Relaxed structures: In0.8125Ga0.1875As0.0625P0.9375/In0.6875Ga0.3125As0.625P0.375 on InP(001)

Each layer is strained to the substrate's lattice, and an alloy is one quasirandom cell.

A superlattice of the two layers (As15Ga10In38P33), relaxed in r2SCAN:
96
Lattice="8.3226 0 0 0 8.3226 0 0 0 34.7897" pbc="T T T"
In 0.011 0.004 0.733
In 0.012 4.152 0.719
In 4.14 4.195 0.748
In 4.139 8.285 0.798
P 6.261 0.002 2.206
P 2.071 4.25 2.229
P 6.243 4.154 2.159
P 2.049 8.222 2.275
In 2.097 2.095 3.608
In 6.227 2.1 3.646
Ga 2.053 6.213 3.612
In 6.269 6.217 3.628
P 4.054 6.239 4.928
P 0.104 6.144 5.032
P 4.142 2.08 5.083
As 0.025 2.185 5.174
In 4.124 4.21 6.464
Ga 0.047 4.256 6.503
In 0.04 8.243 6.499
In 4.115 8.273 6.465
P 6.342 4.192 7.783
P 1.989 4.275 7.907
P 6.233 8.313 7.873
P 2.084 8.218 7.997
In 2.058 2.106 9.301
In 6.27 2.112 9.29
Ga 2.061 6.226 9.298
In 6.259 6.227 9.298
P 4.056 6.219 10.609
P 4.155 2.101 10.736
P 0.104 6.242 10.665
P 0.012 2.086 10.796
In 4.121 8.271 12.121
In 0.044 4.211 12.198
In 4.122 4.212 12.159
In 0.042 8.277 12.194
P 6.228 4.198 13.576
P 6.22 8.287 13.566
P 2.101 4.282 13.703
P 2.107 8.203 13.693
In 2.13 2.081 15.008
In 6.193 2.081 14.982
Ga 2.102 6.242 15.082
In 6.226 6.243 15.078
P 0.103 6.232 16.421
P 4.162 2.083 16.503
As 8.322 2.094 16.475
P 4.064 6.241 16.475
In 0.049 8.273 17.932
In 4.121 0.005 17.961
In 0.047 4.215 17.982
In 4.12 4.157 17.97
P 2.065 0 19.446
As 6.269 0.073 19.471
As 6.246 4.086 19.517
P 2.083 4.166 19.488
In 2.02 2.063 20.926
Ga 6.308 2.057 20.929
In 2.064 6.264 20.925
In 6.255 6.262 20.968
As 4.272 1.982 22.319
P 8.212 2.076 22.386
P 0.004 6.24 22.429
P 4.152 6.338 22.365
In 4.194 4.204 23.734
Ga 8.278 4.168 23.677
Ga 4.199 8.265 23.715
Ga 8.288 8.309 23.675
As 2.069 8.315 24.988
As 1.959 4.162 25.073
As 6.26 8.211 25.115
As 6.355 4.268 25.202
In 2.055 2.054 26.571
In 6.265 2.056 26.594
In 2.014 6.263 26.621
Ga 6.32 6.261 26.644
As 4.264 6.242 28.031
As 4.149 2.081 28.099
P 8.222 6.263 28.078
As 0.009 2.062 28.152
In 4.162 4.17 29.644
In 8.314 4.217 29.61
In 4.163 8.314 29.642
In 8.315 8.267 29.644
P 2.066 4.199 31.077
P 2.075 8.283 31.084
As 6.244 0.089 31.23
As 6.251 4.071 31.223
In 2.033 2.078 32.5
In 2.08 6.242 32.592
Ga 6.291 2.078 32.672
In 6.237 6.242 32.682
As 4.205 2.067 34.009
P 8.273 2.075 34.006
P 0.022 6.243 34.078
P 4.134 6.252 34.082
